Relaxed surfaces of ZnLiPO4 (Pna21)

Miller indices refer to the conventional cell with roughly a = 10.0 Å, b = 5.0 Å, c = 6.7 Å. A slab's termination, or an adsorbate's site, needn't be the most stable one. Unless it was free, the lattice is the bulk crystal's, which may come from another functional.

A (100) slab (8 Li, 32 O, 8 P and 8 Zn atoms), relaxed in r2SCAN:
56
Lattice="4.9608 0 0 0 6.6521 0 0 0 32.2769" pbc="T T F"
O 0.922 2.921 7.146
O 0.878 0.349 7.237
Li 4.045 6.637 7.189
O 3.037 1.622 7.391
Zn 4.069 3.183 7.55
P 1.508 1.619 7.732
O 3.648 4.967 8.077
O 1.351 1.717 9.288
P 3.372 5.016 9.598
O 1.863 5.018 9.887
Zn 0.941 0.058 10.181
Li 0.961 3.346 10.242
O 3.987 3.734 10.213
O 3.985 6.284 10.212
Li 3.408 0.015 12.095
O 1.504 0.411 12.063
O 1.5 2.951 12.091
Zn 3.415 3.328 12.086
O 4.355 1.68 12.494
P 0.921 1.669 12.729
O 3.719 4.985 13.065
O 1.259 1.654 14.23
P 4.065 4.993 14.565
O 0.631 4.997 14.79
Li 1.573 3.332 15.192
O 3.478 3.728 15.224
O 3.488 6.265 15.22
Zn 1.571 6.649 15.205
Li 4.053 0.006 17.085
O 0.998 0.402 17.053
O 1.007 2.939 17.057
Zn 4.052 3.323 17.072
O 3.111 1.671 17.486
P 1.584 1.666 17.712
O 3.739 4.98 18.047
O 1.238 1.659 19.212
P 3.402 4.995 19.548
O 1.874 5.006 19.783
Zn 0.934 0.002 20.19
Li 0.928 3.341 20.182
O 3.985 3.737 20.214
O 3.98 6.277 20.186
Li 3.441 0.02 22.035
O 1.507 0.408 22.064
O 1.505 2.958 22.065
Zn 3.421 3.385 22.096
O 4.344 1.692 22.39
P 0.891 1.69 22.679
O 3.832 5.043 22.988
O 1.168 1.641 24.2
P 3.989 4.945 24.545
Zn 1.589 6.509 24.726
O 0.556 4.948 24.886
O 3.358 3.675 25.04
Li 1.564 3.311 25.088
O 3.402 6.247 25.131

A (201) slab (12 Li, 48 O, 12 P and 12 Zn atoms), relaxed in r2SCAN with the first 28 atoms held:
84
Lattice="4.9608 0 0 0 16.6467 0 0 0 24.9496" pbc="T T F"
O 3.754 3.616 11.028
O 3.688 11.94 11.028
Li 4.044 5.549 11.245
Li 3.398 13.873 11.245
O 0.99 5.903 11.44
O 1.491 14.226 11.44
Li 0.917 1.031 11.72
Li 1.563 9.354 11.72
O 3.971 1.316 12.005
O 3.47 9.639 12.005
P 3.39 2.727 12.23
P 4.051 11.05 12.23
O 1.861 2.606 12.401
O 0.619 10.93 12.401
O 3.1 6.641 12.57
O 4.342 14.964 12.57
P 1.57 6.51 12.733
P 0.91 14.833 12.733
O 0.997 7.923 12.972
O 1.483 16.247 12.972
Zn 4.042 8.208 13.24
Zn 3.399 16.531 13.24
O 3.963 3.348 13.522
O 3.478 11.672 13.522
Zn 0.919 3.684 13.721
Zn 1.562 12.008 13.721
O 1.207 5.602 13.921
O 1.273 13.926 13.921
O 3.716 6.672 7.113
O 3.725 14.996 7.113
Li 4.103 0.122 7.265
Li 3.339 8.446 7.265
O 0.94 0.401 7.63
O 1.54 8.724 7.63
Li 1.604 4.12 7.975
O 3.456 4.338 8.041
Li 0.877 12.444 7.975
O 3.985 12.662 8.041
P 4.025 5.777 8.256
P 3.416 14.1 8.256
O 3.119 1.328 8.518
O 0.586 5.576 8.528
O 4.322 9.651 8.518
O 1.895 13.9 8.528
P 1.597 1.147 8.75
P 0.883 9.47 8.75
O 1.018 2.581 8.973
O 1.463 10.905 8.973
Zn 4.07 2.882 9.151
Zn 3.371 11.205 9.151
O 3.433 6.321 9.607
Zn 1.571 6.837 9.579
O 4.009 14.644 9.607
Zn 0.91 15.161 9.579
O 1.38 0.339 10.078
O 1.1 8.662 10.078
O 3.736 0.614 15.077
Li 3.366 2.474 15.083
O 3.705 8.937 15.077
Li 4.075 10.797 15.083
O 1.472 2.884 15.504
O 1.008 11.208 15.504
Li 0.81 6.461 15.589
Li 1.67 14.784 15.589
O 3.929 6.679 16.064
O 3.512 15.002 16.064
P 3.341 8.098 16.3
P 4.1 16.421 16.3
O 4.22 3.551 16.51
Zn 3.13 5.071 16.525
O 1.815 7.935 16.498
O 3.222 11.875 16.51
Zn 4.311 13.395 16.525
O 0.665 16.258 16.498
P 0.786 3.493 16.748
P 1.695 11.816 16.748
O 1.295 4.951 16.931
O 1.186 13.274 16.931
Zn 1.705 0.939 17.404
Zn 0.776 9.263 17.404
O 3.497 0.396 17.564
O 3.944 8.72 17.564
O 1.114 2.627 17.961
O 1.367 10.95 17.961

A (011) slab (12 Li, 48 O, 12 P and 12 Zn atoms), relaxed in r2SCAN with the first 28 atoms held:
84
Lattice="8.2982 0 0 0 10.0056 0 0 0 24.9948" pbc="T T F"
O 8.224 1.145 11.007
O 4.075 3.858 11.007
Zn 1.816 1.552 11.241
Zn 5.965 3.451 11.241
O 6.245 6.607 11.538
O 2.096 8.401 11.538
Zn 1.432 6.554 11.756
Zn 5.581 8.454 11.756
O 5.945 1.604 11.94
O 1.796 3.399 11.94
P 7.304 0.936 12.229
P 3.155 4.067 12.229
O 2.969 0.559 12.46
O 7.118 4.444 12.46
O 2.929 5.562 12.513
O 7.078 9.446 12.513
P 6.91 5.939 12.758
P 2.761 9.07 12.758
O 8.273 6.597 13.06
O 4.124 8.411 13.06
Li 4.485 1.548 13.229
Li 0.336 3.455 13.229
O 7.982 1.594 13.449
O 3.833 3.408 13.449
Li 4.099 6.55 13.747
Li 8.248 8.458 13.747
O 6.001 6.148 13.988
O 1.852 8.861 13.988
O 2.829 1.177 6.959
O 6.978 3.826 6.959
O 0.89 6.612 7.461
O 5.04 8.396 7.461
Zn 4.503 1.623 7.705
Zn 0.354 3.38 7.705
O 0.523 1.494 7.961
O 4.672 3.509 7.961
Zn 4.527 6.686 8.1
Zn 0.378 8.323 8.1
P 1.946 0.936 8.189
P 6.095 4.067 8.189
O 5.901 0.568 8.39
O 1.752 4.435 8.39
O 5.977 5.573 8.503
O 1.828 9.436 8.503
P 1.536 5.94 8.681
P 5.685 9.069 8.681
O 2.909 6.573 8.997
O 7.059 8.436 8.997
Li 7.369 1.45 9.378
O 2.638 1.641 9.38
O 6.787 3.362 9.38
Li 3.22 3.553 9.378
O 0.66 6.183 9.916
Li 7.068 6.52 9.883
Li 2.919 8.489 9.883
O 4.809 8.825 9.916
O 5.254 0.937 14.797
O 1.105 4.065 14.797
Zn 7.041 1.532 15.362
Zn 2.892 3.47 15.362
O 3.35 6.671 15.434
O 7.499 8.338 15.434
O 3.031 1.573 15.818
O 7.18 3.429 15.818
Zn 6.765 6.569 15.825
Zn 2.616 8.44 15.825
P 4.411 0.919 16.124
P 0.262 4.084 16.124
O 0.013 0.51 16.365
O 4.162 4.493 16.365
O 8.263 5.545 16.539
O 4.114 9.463 16.539
P 3.901 5.984 16.729
P 8.05 9.025 16.729
Li 1.47 1.539 17.011
Li 5.619 3.464 17.011
O 5.292 6.6 17.051
O 1.143 8.409 17.051
O 5.22 1.661 17.156
O 1.071 3.342 17.156
Li 1.175 6.569 17.703
Li 5.325 8.44 17.703
O 2.957 6.195 17.868
O 7.106 8.814 17.868

A (301) slab (16 Li, 64 O, 16 P and 16 Zn atoms), relaxed in r2SCAN with the first 56 atoms held:
112
Lattice="4.9608 0 0 0 22.3241 0 0 0 27.2645" pbc="T T F"
O 3.1 3.467 11.119
O 1.273 10.876 11.144
O 3.478 8.587 11.154
P 1.57 3.367 11.303
O 0.997 4.801 11.285
Zn 1.562 8.953 11.29
Li 0.917 20.12 11.288
Zn 4.042 5.129 11.497
Li 3.398 16.291 11.502
O 3.971 20.451 11.517
P 3.39 21.879 11.486
O 3.688 14.351 11.635
O 1.491 16.674 11.631
O 1.861 21.792 11.675
O 3.963 0.398 12.645
O 1.207 2.687 12.635
O 4.342 17.602 12.61
Zn 0.919 0.765 12.781
Li 1.563 11.931 12.778
P 0.91 17.503 12.794
O 1.483 18.936 12.776
Li 4.044 8.103 12.993
O 3.47 12.262 13.008
P 4.051 13.691 12.976
Zn 3.399 19.264 12.988
O 3.754 6.162 13.125
O 0.99 8.485 13.121
O 0.619 13.603 13.166
O 3.1 9.413 14.101
O 3.478 14.534 14.136
O 1.273 16.823 14.125
Li 0.917 3.742 14.269
P 1.57 9.314 14.285
O 0.997 10.747 14.267
Zn 1.562 14.9 14.272
O 3.971 4.074 14.499
P 3.39 5.502 14.467
Zn 4.042 11.075 14.479
Li 3.398 22.238 14.484
O 1.491 0.296 14.612
O 3.688 20.297 14.616
O 1.861 5.414 14.657
O 4.342 1.225 15.592
O 3.963 6.345 15.626
O 1.207 8.634 15.616
P 0.91 1.125 15.775
O 1.483 2.558 15.757
Zn 0.919 6.711 15.762
Li 1.563 17.877 15.76
Zn 3.399 2.887 15.97
Li 4.044 14.049 15.974
O 3.47 18.209 15.99
P 4.051 19.637 15.958
O 3.754 12.108 16.107
O 0.99 14.432 16.103
O 0.619 19.549 16.147
Li 4.101 18.456 6.997
O 3.778 16.685 7.246
O 0.894 18.956 7.287
O 3.099 19.909 8.012
P 1.575 19.775 8.332
Li 3.399 10.197 8.527
Li 0.931 14.289 8.528
P 3.458 15.991 8.522
O 1.038 21.226 8.49
O 3.774 8.386 8.649
O 4.037 14.544 8.569
O 1.608 10.675 8.656
O 1.931 15.84 8.797
Zn 4.154 21.238 8.755
O 4.403 11.626 9.554
P 0.981 11.496 9.734
Zn 0.945 17.223 9.674
O 1.409 19.107 9.747
O 1.528 12.965 9.784
O 4.028 16.769 9.763
Li 1.619 6.095 9.949
Zn 3.442 13.26 9.901
P 4.06 7.758 9.962
O 3.758 0.205 10.149
Li 4.132 2.158 10.096
O 3.472 6.306 10.064
O 0.975 2.522 10.202
O 0.616 7.604 10.297
Zn 1.691 20.98 16.763
Zn 4.221 16.766 16.854
O 1.252 0.432 17.123
Li 0.825 9.702 17.141
O 3.148 15.263 17.122
O 3.461 20.449 17.114
P 1.611 15.208 17.287
O 1.095 16.676 17.257
Li 3.407 5.673 17.38
P 3.354 11.462 17.44
O 3.93 10.022 17.455
O 3.786 3.851 17.613
O 1.521 6.248 17.609
O 1.823 11.339 17.639
Zn 3.162 8.518 18.26
Zn 0.776 12.739 18.374
O 4.268 7.044 18.503
O 3.928 12.282 18.602
O 1.244 14.533 18.6
Li 1.573 1.505 18.714
O 1.336 8.488 18.723
P 0.831 7.008 18.766
O 3.366 1.765 18.966
P 3.976 3.136 18.992
O 0.553 3.031 19.282
Zn 1.577 4.491 19.89
O 3.399 4.088 20.066
O 1.147 6.328 20.083
